Relaxed surfaces of CsTe2Ni32Al22 (P4/mmm)

Miller indices refer to the conventional cell with roughly a = 4.0 Å, c = 45.9 Å. A slab's termination, or an adsorbate's site, needn't be the most stable one. Unless it was free, the lattice is the bulk crystal's, which may come from another functional.

A (114) slab (88 Al, 4 Cs, 128 Ni and 8 Te atoms), relaxed in r2SCAN with the first 86 atoms held:
228
Lattice="5.6766 0 0 0 46.6286 0 0 0 27.3755" pbc="T T F"
Al 0 15.69 11.621
Ni 2.838 15.698 11.623
Ni 0 27.475 11.653
Al 2.838 27.483 11.655
Ni 0 39.273 11.688
Al 2.838 39.327 11.702
Ni 1.419 11.196 11.956
Ni 4.257 11.196 11.956
Ni 1.419 22.993 11.991
Ni 4.257 22.993 11.991
Ni 1.419 34.802 12.029
Ni 4.257 34.802 12.029
Al 0 6.644 12.277
Al 2.838 6.592 12.264
Al 2.838 18.396 12.301
Al 0 18.451 12.314
Al 0 30.185 12.334
Al 2.838 30.249 12.35
Te 0 42.093 12.396
Ni 1.419 2.182 12.62
Ni 4.257 2.182 12.62
Ni 1.419 13.977 12.654
Ni 4.257 13.977 12.654
Ni 1.419 25.761 12.686
Ni 4.257 25.761 12.686
Ni 1.419 37.562 12.722
Ni 4.257 37.562 12.722
Al 0 9.449 12.981
Al 2.838 9.43 12.976
Al 0 21.241 13.015
Al 2.838 21.241 13.015
Al 0 33.033 13.049
Cs 2.838 44.555 13.015
Al 2.838 33.052 13.053
Ni 1.419 4.92 13.307
Ni 4.257 4.92 13.307
Ni 1.419 16.722 13.343
Ni 4.257 16.722 13.343
Ni 1.419 28.506 13.375
Ni 4.257 28.506 13.375
Ni 1.419 40.301 13.41
Ni 4.257 40.301 13.41
Te 0 0.389 13.633
Al 2.838 12.233 13.68
Al 0 12.297 13.696
Al 0 24.031 13.715
Al 2.838 24.086 13.729
Al 0 35.839 13.753
Al 2.838 35.891 13.766
Ni 1.419 7.68 14
Ni 4.257 7.68 14
Ni 1.419 19.489 14.038
Ni 4.257 19.489 14.038
Ni 1.419 31.287 14.073
Ni 4.257 31.287 14.073
Ni 0 3.21 14.341
Al 2.838 3.155 14.327
Ni 0 15.007 14.376
Al 2.838 14.999 14.374
Al 0 26.792 14.408
Ni 2.838 26.784 14.406
Ni 2.838 38.581 14.441
Al 0 38.636 14.455
Ni 1.419 10.505 14.709
Ni 4.257 10.505 14.709
Ni 1.419 22.302 14.744
Ni 4.257 22.302 14.744
Ni 1.419 34.111 14.782
Ni 4.257 34.111 14.782
Al 0 5.901 15.016
Al 2.838 5.953 15.029
Al 0 17.705 15.053
Al 2.838 17.76 15.067
Al 2.838 29.494 15.086
Al 0 29.558 15.102
Te 2.838 41.402 15.149
Ni 1.419 1.491 15.372
Ni 4.257 1.491 15.372
Ni 1.419 13.285 15.407
Ni 4.257 13.285 15.407
Ni 1.419 25.07 15.439
Ni 4.257 25.07 15.439
Ni 1.419 36.871 15.475
Ni 4.257 36.871 15.475
Al 0 8.739 15.729
Al 2.838 8.758 15.734
Al 0 13.77 8.349
Al 0 25.323 8.265
Al 2.838 25.467 8.281
Al 0 37.093 8.316
Al 2.838 37.24 8.326
Ni 1.402 9.168 8.611
Ni 4.274 9.168 8.611
Ni 1.4 20.951 8.656
Ni 4.277 20.951 8.656
Ni 1.437 32.75 8.701
Ni 4.239 32.75 8.701
Ni 0 16.251 8.971
Al 2.838 16.289 9.043
Ni 2.838 28.103 9
Al 2.838 4.422 9.097
Ni 0 4.53 9.059
Al 0 28.13 9.076
Ni 2.838 39.876 9.078
Ni 1.355 11.937 9.243
Ni 4.321 11.937 9.243
Ni 1.442 23.683 9.227
Ni 4.235 23.683 9.227
Al 0 39.912 9.222
Te 2.838 42.427 9.18
Ni 1.448 35.454 9.261
Ni 4.229 35.454 9.261
Al 0 7.344 9.381
Al 2.838 7.416 9.409
Al 0 19.102 9.388
Al 2.838 30.891 9.43
Cs 0 45.197 9.363
Al 2.838 19.192 9.452
Al 0 30.992 9.496
Ni 1.4 26.41 9.938
Ni 4.276 26.41 9.938
Ni 1.353 2.842 10.005
Ni 4.324 2.842 10.005
Ni 1.466 14.609 9.974
Ni 4.211 14.609 9.974
Ni 1.405 38.154 9.99
Ni 4.271 38.154 9.99
Al 0 10.174 10.199
Al 2.838 10.196 10.174
Al 2.838 21.947 10.242
Al 0 21.963 10.249
Al 2.838 33.729 10.303
Al 0 33.758 10.282
Ni 1.432 5.731 10.531
Ni 4.245 5.731 10.531
Ni 1.408 17.47 10.553
Ni 4.268 17.47 10.553
Ni 1.427 29.266 10.599
Ni 4.249 29.266 10.599
Ni 1.425 41.039 10.704
Ni 4.252 41.039 10.704
Te 2.838 1.026 10.787
Al 2.838 12.924 10.907
Al 0 12.906 10.962
Al 0 24.732 10.972
Al 2.838 24.694 10.958
Al 0 36.511 11.014
Al 2.838 36.479 11.001
Ni 1.421 8.39 11.272
Ni 4.256 8.39 11.272
Ni 1.418 20.167 11.298
Ni 4.258 20.167 11.298
Ni 1.419 31.965 11.343
Ni 4.258 31.965 11.343
Al 0 3.902 11.618
Ni 2.838 3.929 11.635
Al 0 20.53 15.785
Al 2.838 20.531 15.786
Al 0 32.344 15.819
Al 2.838 32.321 15.818
Ni 1.434 4.347 16.055
Ni 4.243 4.347 16.055
Ni 1.431 16.067 16.082
Ni 4.246 16.067 16.082
Ni 1.404 27.845 16.113
Ni 4.272 27.845 16.113
Ni 1.346 39.641 16.16
Ni 4.33 39.641 16.16
Al 2.838 11.603 16.418
Cs 0 43.681 16.386
Al 0 11.545 16.502
Al 2.838 23.323 16.521
Al 2.838 35.118 16.526
Al 0 23.386 16.554
Al 0 35.203 16.605
Te 2.838 46.3 16.589
Al 0 2.606 16.839
Ni 1.433 7.007 16.835
Ni 4.243 7.007 16.835
Ni 1.417 18.736 16.892
Ni 4.26 18.736 16.892
Ni 1.42 30.533 16.921
Ni 4.257 30.533 16.921
Ni 2.838 2.631 16.982
Al 0 14.314 17.041
Al 2.838 37.958 17.014
Ni 2.838 14.322 17.093
Ni 0 26.073 17.135
Al 2.838 26.097 17.068
Ni 0 37.815 17.182
Ni 1.412 9.812 17.478
Ni 4.264 9.812 17.478
Ni 1.418 21.596 17.481
Ni 4.258 21.596 17.481
Ni 1.416 33.409 17.515
Ni 4.26 33.409 17.515
Al 2.838 5.203 17.884
Al 0 5.301 17.886
Al 2.838 16.929 17.917
Al 0 28.721 17.942
Ni 1.336 1.037 18.008
Ni 4.341 1.037 18.008
Al 0 17.009 17.981
Al 2.838 28.811 18.003
Ni 1.464 12.624 18.098
Ni 4.213 12.624 18.098
Ni 1.468 24.428 18.113
Ni 4.208 24.428 18.113
Ni 1.537 36.202 18.15
Ni 4.139 36.202 18.15
Te 0 40.295 18.288
Al 0 8.139 18.462
Al 2.838 8.133 18.484
Al 2.838 19.936 18.481
Al 0 19.951 18.487
Al 0 31.741 18.503
Al 2.838 31.757 18.514
Ni 1.337 3.481 18.622
Ni 4.339 3.481 18.622
Ni 1.369 15.199 18.711
Ni 4.307 15.199 18.711
Ni 1.474 27 18.727
Ni 4.202 27 18.727
Ni 1.621 38.517 18.862
Ni 4.056 38.517 18.862
Al 2.838 10.954 19.053
Te 0 1.816 20.003
Cs 2.838 46.16 20.784

A (117) slab (88 Al, 4 Cs, 128 Ni and 8 Te atoms), relaxed in r2SCAN with the first 98 atoms held:
228
Lattice="5.6766 0 0 2.8383 49.3971 0 0 0 28.5026" pbc="T T F"
Al 2.838 18.77 12.104
Al 5.677 18.822 12.127
Ni 1.419 1.46 12.25
Ni 4.257 1.46 12.25
Ni 4.257 29.672 12.243
Ni 7.096 29.672 12.243
Cs 2.838 40.264 12.246
Al 2.838 12.31 12.366
Al 5.677 12.361 12.388
Ni 1.419 23.239 12.517
Ni 4.257 23.239 12.517
Ni 4.257 44.525 12.568
Ni 7.096 44.525 12.568
Al 2.838 6.003 12.695
Al 5.677 6.063 12.722
Ni 2.838 34.136 12.654
Al 5.677 34.188 12.677
Ni 1.419 16.894 12.829
Ni 4.257 16.894 12.829
Al 2.838 27.757 12.952
Al 5.677 27.775 12.96
Al 2.838 48.933 12.954
Al 5.677 48.982 12.976
Ni 1.419 10.484 13.114
Ni 4.257 10.484 13.114
Al 2.838 21.377 13.249
Ni 5.677 21.369 13.246
Te 5.677 42.589 13.267
Ni 1.419 4.126 13.421
Ni 4.257 4.126 13.421
Ni 4.257 32.277 13.387
Ni 7.096 32.277 13.387
Al 2.838 14.995 13.545
Al 5.677 14.995 13.545
Ni 4.257 25.864 13.67
Ni 7.096 25.864 13.67
Ni 4.257 47.111 13.704
Ni 7.096 47.111 13.704
Al 2.838 8.613 13.842
Ni 5.677 8.621 13.845
Te 2.838 36.798 13.824
Ni 1.419 19.506 13.977
Ni 4.257 19.506 13.977
Al 2.838 2.233 14.139
Al 5.677 2.215 14.131
Al 2.838 30.405 14.115
Al 5.677 30.454 14.137
Ni 1.419 13.097 14.261
Ni 4.257 13.097 14.261
Al 5.677 23.927 14.369
Al 2.838 23.987 14.396
Al 2.838 45.2 14.414
Ni 5.677 45.251 14.437
Ni 4.257 34.862 14.523
Ni 7.096 34.862 14.523
Ni 1.419 6.751 14.574
Ni 4.257 6.751 14.574
Al 5.677 17.629 14.702
Al 2.838 17.68 14.725
Ni 1.419 0.319 14.848
Ni 4.257 0.319 14.848
Ni 4.257 28.53 14.841
Ni 7.096 28.53 14.841
Cs 5.677 39.123 14.845
Al 2.838 11.22 14.987
Al 5.677 11.168 14.964
Ni 1.419 22.097 15.115
Ni 4.257 22.097 15.115
Ni 4.257 43.384 15.167
Ni 7.096 43.384 15.167
Al 2.838 4.921 15.32
Al 5.677 4.861 15.294
Al 2.838 33.046 15.275
Ni 5.677 32.994 15.253
Ni 1.419 15.752 15.428
Ni 4.257 15.752 15.428
Al 2.838 26.633 15.558
Al 5.677 26.616 15.55
Al 2.838 47.84 15.574
Al 5.677 47.791 15.553
Ni 1.419 9.343 15.712
Ni 4.257 9.343 15.712
Ni 2.838 20.228 15.844
Al 5.677 20.235 15.847
Te 2.838 41.447 15.866
Ni 1.419 2.985 16.019
Ni 4.257 2.985 16.019
Ni 4.257 31.135 15.986
Ni 7.096 31.135 15.986
Al 2.838 13.854 16.144
Al 5.677 13.854 16.144
Ni 4.257 24.722 16.269
Ni 7.096 24.722 16.269
Ni 4.257 45.969 16.302
Ni 7.096 45.969 16.302
Ni 2.838 7.479 16.444
Al 5.677 7.472 16.441
Te 5.677 35.657 16.422
Te 2.838 38.601 8.206
Ni 4.162 34.504 8.508
Ni 7.191 34.504 8.508
Cs 5.677 41.252 8.575
Al 2.838 32.565 8.861
Al 5.677 32.67 8.887
Ni 4.151 36.905 9.387
Ni 7.202 36.905 9.387
Al 2.838 47.295 9.422
Ni 5.677 47.455 9.423
Ni 1.371 9.032 9.575
Ni 4.305 9.032 9.575
Al 5.677 19.782 9.556
Al 2.838 19.915 9.595
Ni 4.279 30.8 9.743
Ni 7.074 30.8 9.743
Al 5.677 7.122 10.01
Al 2.838 7.186 10.067
Ni 4.324 45.616 10.106
Ni 7.03 45.616 10.106
Ni 5.677 35.186 10.197
Ni 1.437 18.033 10.315
Ni 4.239 18.033 10.315
Al 5.677 28.849 10.251
Al 2.838 28.879 10.262
Al 2.838 0.601 10.386
Al 5.677 0.68 10.43
Al 2.838 35.201 10.365
Ni 1.381 11.577 10.622
Ni 4.295 11.577 10.622
Te 2.838 43.678 10.572
Ni 2.838 22.459 10.707
Al 5.677 22.453 10.77
Ni 4.282 33.314 10.831
Ni 7.071 33.314 10.831
Ni 1.416 5.331 10.915
Ni 4.261 5.331 10.915
Al 2.838 16.089 10.858
Al 5.677 16.108 10.867
Te 5.677 37.911 11.039
Ni 4.231 48.256 11.126
Ni 7.122 48.256 11.126
Ni 4.246 27.063 11.176
Ni 7.107 27.063 11.176
Al 5.677 9.749 11.32
Ni 2.838 9.776 11.268
Al 2.838 3.394 11.428
Al 5.677 3.414 11.447
Ni 1.406 20.641 11.37
Ni 4.27 20.641 11.37
Al 2.838 31.547 11.54
Al 5.677 31.503 11.543
Al 2.838 25.06 11.631
Ni 1.419 14.256 11.704
Ni 4.258 14.256 11.704
Al 5.677 25.155 11.709
Ni 2.838 46.371 11.905
Al 5.677 46.354 11.89
Ni 1.44 7.884 11.992
Ni 4.236 7.884 11.992
Ni 4.326 36.052 12.023
Ni 7.027 36.052 12.023
Ni 1.391 18.326 16.522
Ni 4.286 18.326 16.522
Al 2.838 1.051 16.722
Al 5.677 1.066 16.717
Ni 1.419 11.997 16.847
Ni 4.258 11.997 16.847
Al 5.677 29.248 16.812
Al 2.838 29.3 16.854
Al 5.677 44.113 16.932
Al 2.838 22.795 16.966
Al 5.677 22.859 16.974
Ni 4.19 33.779 17.039
Ni 7.164 33.779 17.039
Ni 2.838 44.146 17.006
Ni 1.41 5.524 17.193
Ni 4.267 5.524 17.193
Ni 4.256 27.319 17.345
Ni 7.097 27.319 17.345
Al 2.838 16.448 17.37
Al 5.677 16.494 17.426
Ni 4.255 48.548 17.415
Ni 7.098 48.548 17.415
Al 2.838 10.089 17.541
Al 5.677 10.123 17.553
Ni 1.391 20.994 17.688
Ni 4.285 20.994 17.688
Ni 2.838 31.955 17.703
Al 5.677 32.078 17.68
Ni 4.301 42.342 17.667
Ni 7.053 42.342 17.667
Al 2.838 3.645 17.997
Ni 1.421 14.561 17.99
Ni 4.256 14.561 17.99
Al 5.677 3.727 18.08
Al 2.838 25.494 18.241
Al 2.838 46.563 18.206
Al 5.677 46.646 18.204
Ni 1.441 8.253 18.293
Ni 4.236 8.253 18.293
Al 2.838 19.126 18.279
Al 5.677 25.507 18.254
Ni 5.677 19.093 18.379
Cs 2.838 37.99 18.421
Ni 1.403 1.73 18.512
Ni 4.273 1.73 18.512
Al 2.838 12.734 18.838
Al 5.677 12.755 18.847
Ni 1.417 23.553 18.763
Ni 4.26 23.553 18.763
Te 5.677 40.649 18.776
Ni 4.32 44.786 18.777
Ni 7.034 44.786 18.777
Al 2.838 6.419 18.867
Ni 5.677 6.441 18.948
Ni 1.48 17.346 19.096
Ni 4.197 17.346 19.096
Ni 1.395 10.822 19.368
Ni 4.281 10.822 19.368
Al 2.838 49.309 19.399
Al 5.677 49.325 19.394
Al 5.677 21.687 19.614
Al 2.838 21.765 19.66
Ni 4.261 47.432 19.902
Ni 7.092 47.432 19.902
Al 5.677 8.94 20.071
Al 2.838 9.08 20.115
Ni 1.488 19.834 20.058
Ni 4.188 19.834 20.058

A (116) slab (88 Al, 4 Cs, 128 Ni and 8 Te atoms), relaxed in r2SCAN with the first 114 atoms held:
228
Lattice="5.6766 0 0 0 48.3254 0 0 0 30.1806" pbc="T T F"
Al 0 29.873 12.483
Al 2.838 29.891 12.49
Ni 1.419 9.985 12.576
Ni 4.257 9.985 12.576
Al 0 14.416 12.729
Al 2.838 14.469 12.749
Ni 1.419 34.409 12.675
Ni 4.257 34.409 12.675
Ni 1.419 19.019 12.945
Ni 4.257 19.019 12.945
Te 0 38.948 12.868
Al 0 47.369 13.006
Ni 2.838 47.422 13.025
Al 0 23.518 13.123
Ni 2.838 23.51 13.12
Ni 1.419 3.576 13.196
Ni 4.257 3.576 13.196
Ni 1.419 28.021 13.302
Ni 4.257 28.021 13.302
Al 0 8.136 13.397
Al 2.838 8.198 13.42
Al 0 32.58 13.502
Al 2.838 32.63 13.521
Ni 1.419 12.634 13.574
Ni 4.257 12.634 13.574
Ni 1.419 37.052 13.67
Ni 4.257 37.052 13.67
Al 0 17.161 13.762
Al 2.838 17.161 13.762
Cs 2.838 41.324 13.762
Ni 1.419 45.596 13.854
Ni 4.257 45.596 13.854
Al 0 1.743 14.022
Al 2.838 1.693 14.003
Ni 1.419 21.689 13.951
Ni 4.257 21.689 13.951
Al 2.838 26.125 14.105
Al 0 26.186 14.128
Ni 1.419 6.302 14.222
Ni 4.257 6.302 14.222
Ni 1.419 30.746 14.328
Ni 4.257 30.746 14.328
Al 0 10.805 14.401
Ni 2.838 10.813 14.404
Ni 2.838 35.226 14.499
Al 0 35.279 14.519
Ni 1.419 15.304 14.579
Ni 4.257 15.304 14.579
Te 0 43.7 14.657
Al 0 19.906 14.796
Al 2.838 19.853 14.776
Ni 1.419 48.239 14.85
Ni 4.257 48.239 14.85
Ni 1.419 24.338 14.948
Ni 4.257 24.338 14.948
Al 0 4.45 15.041
Al 2.838 4.431 15.034
Al 0 28.891 15.146
Al 2.838 28.873 15.139
Ni 1.419 8.985 15.233
Ni 4.257 8.985 15.233
Ni 1.419 33.409 15.331
Ni 4.257 33.409 15.331
Al 2.838 13.416 15.385
Al 0 13.469 15.405
Te 2.838 37.948 15.524
Ni 1.419 18.018 15.601
Ni 4.257 18.018 15.601
Ni 0 46.421 15.682
Al 2.838 46.369 15.662
Ni 0 22.51 15.776
Al 2.838 22.518 15.779
Ni 1.419 2.576 15.852
Ni 4.257 2.576 15.852
Ni 1.419 27.021 15.958
Ni 4.257 27.021 15.958
Al 2.838 7.136 16.053
Al 0 7.198 16.076
Ni 1.419 11.634 16.23
Ni 4.257 11.634 16.23
Al 0 31.63 16.178
Al 2.838 31.58 16.159
Ni 1.419 36.052 16.326
Ni 4.257 36.052 16.326
Al 0 16.161 16.418
Al 2.838 16.161 16.418
Cs 0 40.324 16.418
Ni 1.419 44.596 16.511
Ni 4.257 44.596 16.511
Ni 1.419 20.689 16.607
Ni 4.257 20.689 16.607
Al 0 0.692 16.659
Al 2.838 0.743 16.678
Al 0 25.125 16.761
Al 2.838 25.186 16.784
Ni 1.419 5.301 16.878
Ni 4.257 5.301 16.878
Ni 1.419 29.746 16.985
Ni 4.257 29.746 16.985
Ni 0 9.812 17.061
Al 2.838 9.805 17.058
Ni 1.419 14.304 17.235
Ni 4.257 14.304 17.235
Ni 0 34.226 17.155
Al 2.838 34.279 17.175
Te 2.838 42.7 17.313
Al 0 18.853 17.432
Al 2.838 18.906 17.452
Ni 1.419 47.238 17.506
Ni 4.257 47.238 17.506
Ni 1.419 23.337 17.604
Ni 4.257 23.337 17.604
Al 0 3.431 17.691
Al 2.838 3.449 17.697
Al 0 34.396 8.282
Al 2.838 34.544 8.314
Ni 1.446 32.698 9.108
Ni 4.231 32.698 9.108
Ni 2.838 37.117 9.331
Al 2.838 21.707 9.539
Al 0 37.13 9.467
Al 0 21.847 9.572
Al 0 30.828 9.74
Al 2.838 30.798 9.741
Te 2.838 39.656 9.738
Ni 1.459 10.959 10.125
Ni 4.218 10.959 10.125
Ni 1.402 35.308 10.051
Ni 4.275 35.308 10.051
Cs 0 42.38 10.311
Ni 1.395 20.007 10.383
Ni 4.281 20.007 10.383
Ni 0 24.429 10.554
Al 2.838 24.442 10.625
Al 0 9.135 10.72
Al 2.838 9.075 10.656
Ni 1.406 29.084 10.749
Ni 4.27 29.084 10.749
Al 0 33.541 10.889
Al 2.838 33.514 10.882
Ni 1.449 13.599 11.026
Ni 4.228 13.599 11.026
Al 0 18.096 11.017
Al 2.838 18.117 11.025
Ni 1.42 38.081 11.069
Ni 4.257 38.081 11.069
Ni 1.3 46.968 11.202
Ni 4.376 46.968 11.202
Ni 1.438 22.652 11.303
Ni 4.239 22.652 11.303
Al 0 27.13 11.293
Al 2.838 27.221 11.367
Ni 1.426 7.332 11.669
Ni 4.25 7.332 11.669
Ni 1.418 31.711 11.703
Ni 4.258 31.711 11.703
Te 2.838 45.074 11.707
Ni 0 11.823 11.768
Al 2.838 11.819 11.806
Ni 0 36.214 11.874
Al 2.838 36.268 11.854
Ni 1.42 16.32 11.964
Ni 4.257 16.32 11.964
Al 0 20.829 12.147
Al 2.838 20.866 12.158
Ni 1.37 0.902 12.277
Ni 4.306 0.902 12.277
Al 0 5.406 12.285
Al 2.838 5.41 12.299
Ni 1.415 25.4 12.275
Ni 4.262 25.4 12.275
Ni 1.423 7.923 17.906
Ni 4.253 7.923 17.906
Al 0 27.913 17.881
Al 2.838 27.917 17.896
Ni 1.468 32.42 17.904
Ni 4.209 32.42 17.904
Al 0 12.456 18.022
Al 2.838 12.493 18.034
Ni 1.419 17.002 18.217
Ni 4.258 17.002 18.217
Al 0 45.38 18.327
Ni 2.838 45.433 18.307
Al 0 21.503 18.375
Ni 2.838 21.499 18.413
Ni 1.42 1.611 18.477
Ni 4.256 1.611 18.477
Ni 1.412 25.991 18.512
Ni 4.264 25.991 18.512
Te 0 36.574 18.473
Al 0 6.101 18.814
Al 2.838 6.193 18.888
Ni 1.4 10.671 18.878
Ni 4.276 10.671 18.878
Ni 1.538 34.68 18.979
Ni 4.139 34.68 18.979
Ni 1.419 43.567 19.112
Ni 4.258 43.567 19.112
Al 0 15.205 19.156
Al 2.838 15.227 19.164
Ni 1.389 19.724 19.155
Ni 4.287 19.724 19.155
Al 0 48.133 19.298
Al 2.838 48.106 19.292
Ni 1.432 4.238 19.431
Ni 4.244 4.238 19.431
Al 0 24.248 19.525
Al 2.838 24.187 19.461
Al 0 8.88 19.555
Ni 2.838 8.893 19.627
Ni 1.443 13.316 19.797
Ni 4.233 13.316 19.797
Cs 2.838 39.268 19.869
Ni 1.38 22.364 20.056
Ni 4.297 22.364 20.056
Ni 1.437 46.34 20.129
Ni 4.24 46.34 20.129
Al 0 2.524 20.44
Al 2.838 2.495 20.44
Te 0 41.992 20.443
Al 2.838 11.475 20.609
Al 0 11.615 20.641
Al 2.838 44.518 20.714
Ni 0 44.531 20.85
Ni 1.393 0.625 21.072
Ni 4.284 0.625 21.072
Al 0 47.104 21.867
Al 2.838 47.252 21.898

A (116) slab (88 Al, 4 Cs, 128 Ni and 8 Te atoms), relaxed in r2SCAN with the first 88 atoms held:
228
Lattice="5.6766 0 0 0 48.3254 0 0 0 26.9067" pbc="T T F"
Ni 0 24.51 11.483
Al 2.838 24.518 11.486
Ni 1.419 4.576 11.559
Ni 4.257 4.576 11.559
Ni 1.419 29.021 11.665
Ni 4.257 29.021 11.665
Al 2.838 9.137 11.76
Al 0 9.198 11.783
Ni 1.419 13.634 11.937
Ni 4.257 13.634 11.937
Al 0 33.63 11.884
Al 2.838 33.58 11.865
Ni 1.419 38.052 12.033
Ni 4.257 38.052 12.033
Al 0 18.162 12.125
Al 2.838 18.162 12.125
Cs 0 42.324 12.125
Ni 1.419 46.596 12.217
Ni 4.257 46.596 12.217
Ni 1.419 22.689 12.314
Ni 4.257 22.689 12.314
Al 0 2.693 12.366
Al 2.838 2.743 12.385
Al 0 27.125 12.468
Al 2.838 27.186 12.491
Ni 1.419 7.302 12.585
Ni 4.257 7.302 12.585
Ni 1.419 31.747 12.691
Ni 4.257 31.747 12.691
Ni 0 11.813 12.767
Al 2.838 11.805 12.765
Ni 1.419 16.304 12.942
Ni 4.257 16.304 12.942
Ni 0 36.227 12.862
Al 2.838 36.279 12.882
Te 2.838 44.7 13.02
Al 0 20.854 13.139
Ni 1.419 0.913 13.213
Ni 4.257 0.913 13.213
Al 2.838 20.906 13.159
Ni 1.419 25.338 13.311
Ni 4.257 25.338 13.311
Al 0 5.432 13.397
Al 2.838 5.45 13.404
Al 0 29.873 13.502
Al 2.838 29.891 13.509
Ni 1.419 9.985 13.596
Ni 4.257 9.985 13.596
Al 0 14.416 13.748
Ni 1.419 34.409 13.694
Ni 4.257 34.409 13.694
Al 2.838 14.469 13.768
Te 0 38.948 13.887
Ni 1.419 19.019 13.964
Ni 4.257 19.019 13.964
Al 0 47.369 14.025
Ni 2.838 47.422 14.045
Al 0 23.518 14.142
Ni 2.838 23.51 14.139
Ni 1.419 3.576 14.215
Ni 4.257 3.576 14.215
Ni 1.419 28.021 14.321
Ni 4.257 28.021 14.321
Al 0 8.136 14.416
Al 2.838 8.198 14.439
Al 0 32.58 14.522
Al 2.838 32.63 14.541
Ni 1.419 12.634 14.593
Ni 4.257 12.634 14.593
Ni 1.419 37.052 14.689
Ni 4.257 37.052 14.689
Al 0 17.161 14.781
Al 2.838 17.161 14.781
Cs 2.838 41.324 14.781
Ni 1.419 45.596 14.874
Ni 4.257 45.596 14.874
Al 0 1.743 15.041
Al 2.838 1.693 15.022
Ni 1.419 21.689 14.97
Ni 4.257 21.689 14.97
Al 2.838 26.125 15.124
Al 0 26.186 15.147
Ni 1.419 6.302 15.241
Ni 4.257 6.302 15.241
Ni 1.419 30.746 15.348
Ni 4.257 30.746 15.348
Al 0 10.805 15.421
Ni 2.838 10.813 15.424
Te 0 40.465 8.119
Al 0 31.761 8.241
Al 2.838 31.788 8.241
Cs 2.838 43.12 8.42
Ni 1.37 12.025 8.465
Ni 4.306 12.025 8.465
Al 0 16.333 8.504
Al 2.838 16.322 8.491
Ni 1.34 36.5 8.568
Ni 4.336 36.5 8.568
Ni 1.42 21.105 8.796
Ni 4.257 21.105 8.796
Ni 2.838 0.988 8.949
Al 0 0.894 8.972
Ni 1.428 5.677 9.036
Ni 4.248 5.677 9.036
Al 0 10.135 9.006
Al 0 25.337 9.038
Ni 2.838 25.492 9
Al 2.838 10.211 9.064
Ni 1.433 30.072 9.127
Ni 4.243 30.072 9.127
Al 0 34.616 9.053
Al 2.838 34.723 9.108
Ni 1.416 14.567 9.282
Ni 4.261 14.567 9.282
Al 0 19.24 9.342
Al 2.838 19.235 9.337
Ni 1.306 38.886 9.448
Ni 4.37 38.886 9.448
Al 0 3.827 9.611
Al 2.838 3.771 9.575
Ni 1.498 23.623 9.693
Ni 4.179 23.623 9.693
Al 2.838 28.127 9.674
Ni 1.472 47.54 9.703
Ni 4.205 47.54 9.703
Al 0 28.219 9.753
Ni 1.421 8.36 9.948
Ni 4.256 8.36 9.948
Ni 1.426 32.817 9.952
Ni 4.251 32.817 9.952
Ni 2.838 12.796 10.147
Al 0 12.776 10.208
Ni 1.428 17.389 10.205
Ni 4.248 17.389 10.205
Ni 2.838 37.165 10.283
Te 0 45.632 10.275
Al 0 37.148 10.399
Ni 1.412 2.031 10.542
Ni 4.265 2.031 10.542
Al 2.838 21.818 10.516
Al 0 21.926 10.506
Al 0 6.509 10.722
Al 2.838 6.491 10.726
Ni 1.402 26.417 10.66
Ni 4.274 26.417 10.66
Al 0 30.928 10.872
Al 2.838 30.909 10.876
Ni 1.438 10.95 10.96
Ni 4.239 10.95 10.96
Ni 1.439 35.32 11.047
Ni 4.238 35.32 11.047
Al 2.838 15.431 11.073
Al 0 15.486 11.085
Te 2.838 39.889 11.087
Ni 1.414 19.979 11.328
Ni 4.262 19.979 11.328
Ni 0 0.12 11.443
Al 2.838 0.092 11.416
Al 0 35.231 15.49
Ni 2.838 35.203 15.463
Ni 1.424 15.344 15.578
Ni 4.253 15.344 15.578
Al 2.838 19.837 15.822
Al 0 19.892 15.834
Te 0 43.759 15.819
Ni 1.399 0.003 15.86
Ni 4.277 0.003 15.86
Ni 1.4 24.372 15.947
Ni 4.276 24.372 15.947
Al 0 4.414 16.03
Al 2.838 4.395 16.034
Ni 1.436 8.906 16.246
Ni 4.241 8.906 16.246
Al 0 28.832 16.18
Al 2.838 28.814 16.185
Al 2.838 13.397 16.401
Al 0 13.505 16.39
Ni 1.426 33.292 16.365
Ni 4.25 33.292 16.365
Al 2.838 46.5 16.508
Te 2.838 38.016 16.632
Ni 0 46.483 16.624
Ni 1.41 17.934 16.702
Ni 4.267 17.934 16.702
Al 2.838 22.547 16.699
Ni 0 22.526 16.76
Ni 1.413 2.505 16.955
Ni 4.264 2.505 16.955
Ni 1.417 26.963 16.959
Ni 4.259 26.963 16.959
Al 2.838 7.103 17.153
Al 0 7.196 17.233
Ni 1.341 11.7 17.214
Ni 4.336 11.7 17.214
Ni 1.366 36.108 17.204
Ni 4.31 36.108 17.204
Al 2.838 31.496 17.296
Al 0 31.552 17.332
Ni 1.532 44.763 17.459
Ni 4.145 44.763 17.459
Al 0 16.088 17.569
Al 2.838 16.082 17.565
Ni 1.423 20.756 17.624
Ni 4.254 20.756 17.624
Al 0 0.6 17.799
Ni 1.405 5.251 17.78
Ni 4.272 5.251 17.78
Al 0 25.112 17.842
Al 2.838 0.707 17.853
Ni 0 9.831 17.907
Al 2.838 9.986 17.869
Al 2.838 25.187 17.901
Ni 1.41 29.646 17.871
Ni 4.266 29.646 17.871
Al 2.838 34.428 17.934
Ni 0 34.335 17.957
Ni 1.418 14.218 18.111
Ni 4.258 14.218 18.111
Ni 1.498 47.148 18.338
Ni 4.178 47.148 18.338
Al 0 19.001 18.416
Al 2.838 18.99 18.402
Ni 1.468 23.298 18.442
Ni 4.209 23.298 18.442
Cs 0 40.528 18.487
Al 0 3.535 18.666
Al 2.838 3.561 18.665
Te 2.838 43.183 18.787
